Hf7Rh6 (R-3m)

Hf7Rh6 was derived from Ta7Rh6 (R-3m; itself a constructed crystal) by replacing Ta by Hf.

Method
VASP relaxed the cell in r2SCAN, with PBE PAW potentials (Rh_pv, Hf_pv), a 450 eV cutoff, Gaussian smearing of 0.1 eV. A copy was also relaxed with PBEsol (VASP) and the machine-learned potential MACE-MPA-0.

Computing times, on virtual CPUs of a shared Intel Xeon server
Method | k-points | One run
r2SCAN (VASP) | 7×7×7 | not given
r2SCAN (GPAW) | 7×7×7 | 24 min on 8 CPUs
PBEsol (VASP) | 7×7×7 | not given
OFR2 (VASP) | 7×7×7 | not given
MACE-MPA-0 | n/a | under 1 s on 1 CPU
PBEsol+DMFT (w2dynamics) | 8×8×8 | not given
One run is the wall time to compute the 13-atom cell from scratch, at fixed geometry with those k-points, plus any analysis of its bands, orbitals and charges, which differs between methods. DMFT's k-points and times are for primitive cells, which can have fewer atoms, and one run covers its bands and all the iterations of its loop.

The density of states is a broadened average over interpolated bands, and can be 20% or more from the value at the Fermi level itself.

Properties
Property | r2SCAN | PBEsol | MACE-MPA-0
Formation energy (eV/atom) | −0.747 | −0.718 | −0.708
Volume per atom (Å³) | 17.55 | 17.17 | 17.94
Bulk modulus (GPa) | n/a | n/a | 154
Density of states within 0.4 eV of E_F (states/eV per atom) | 0.76 | 0.79 | n/a

It has no band gap in r2SCAN, and the states at the Fermi level are mainly Hf d and Rh d. Dynamical mean-field theory (PBEsol+DMFT in w2dynamics; U = 4.5 eV and J = 0.67 eV on Rh d) describes the paramagnet at 600 K. Such results depend on U and J. The paramagnet is a Fermi liquid. It has a mass enhancement of 1.0 and no large unscreened d moment.

Stability
At 0 K, MACE-MPA-0 finds no imaginary vibration in a supercell of 52 atoms.

Structure
The crystal is trigonal, R-3m (No. 166, hexagonal axes), with a = 5.423 Å, c = 26.870 Å. Its sites are Rh 18h (0.3365, 0.1683, 0.0785); Hf 3a (0, 0, 0), 6c (0, 0, 0.1679), 6c (0, 0, 0.3408), 6c (0, 0, 0.4477).